Relaxed crystal structures

ThGeS (P-3m1), no spin, relaxed in r2SCAN+rVV10:
{"group": "P-3m1", "cell": {"a": 4.245, "c": 9.98}, "sites": [["Th", "2c", 0, 0, 0.2127], ["Ge", "2d", "1/3", "2/3", 0.9829], ["S", "2d", "1/3", "2/3", 0.3507]]}

GeIrS (Pca21), relaxed in r2SCAN+rVV10:
{"group": "Pca2_1", "cell": {"a": 5.821, "b": 5.829, "c": 5.817}, "sites": [["Ir", "4a", 0.9881, 0.2656, 0], ["Ge", "4a", 0.6242, 0.8719, 0.6154], ["S", "4a", 0.3855, 0.6353, 0.3769]]}

PtGeS (Pca21), no spin, relaxed in r2SCAN+rVV10:
{"group": "Pca2_1", "cell": {"a": 5.876, "b": 5.915, "c": 5.849}, "sites": [["Pt", "4a", 1.0027, 0.2504, 0], ["Ge", "4a", 0.6135, 0.8685, 0.6138], ["S", "4a", 0.3862, 0.6367, 0.3888]]}

LaGeTe (I4/mmm), relaxed in r2SCAN+rVV10:
{"group": "I4/mmm", "cell": {"a": 4.3, "c": 18.402}, "sites": [["La", "4e", 0, 0, 0.1303], ["Ge", "4c", 0, 0.5, 0], ["Te", "4e", 0, 0, 0.3165]]}

PtGeP (Pbca), relaxed in r2SCAN+rVV10:
{"group": "Pbca", "cell": {"a": 6.051, "b": 6.067, "c": 10.815}, "sites": [["Pt", "8c", 0.0119, 0.8881, 0.1225], ["Ge", "8c", 0.8672, 0.2646, 0.0818], ["P", "8c", 0.1179, 0.5097, 0.1734]]}

GeRuSe (Pbca), relaxed in r2SCAN+rVV10:
{"group": "Pbca", "cell": {"a": 6.207, "b": 6.066, "c": 11.123}, "sites": [["Ru", "8c", 0.0194, 0.9054, 0.1129], ["Ge", "8c", 0.8317, 0.255, 0.0737], ["Se", "8c", 0.0994, 0.5134, 0.177]]}

PdGeP (Pbca), relaxed in r2SCAN+rVV10:
{"group": "Pbca", "cell": {"a": 6.087, "b": 6.124, "c": 10.609}, "sites": [["Pd", "8c", 0.0122, 0.8947, 0.1224], ["Ge", "8c", 0.8672, 0.2697, 0.0846], ["P", "8c", 0.1199, 0.5198, 0.1703]]}

PtGeAs (Pbca), relaxed in r2SCAN+rVV10:
{"group": "Pbca", "cell": {"a": 6.191, "b": 6.211, "c": 11.107}, "sites": [["Pt", "8c", 0.0041, 0.8867, 0.1171], ["Ge", "8c", 0.8629, 0.2548, 0.0794], ["As", "8c", 0.119, 0.5054, 0.1733]]}

GaGeSe (P-3m1), relaxed in r2SCAN+rVV10:
{"group": "P-3m1", "cell": {"a": 3.85, "c": 11.231}, "sites": [["Ge", "2d", "1/3", "2/3", 0.0392], ["Ga", "2d", "1/3", "2/3", 0.2554], ["Se", "2d", "2/3", "1/3", 0.3543]]}
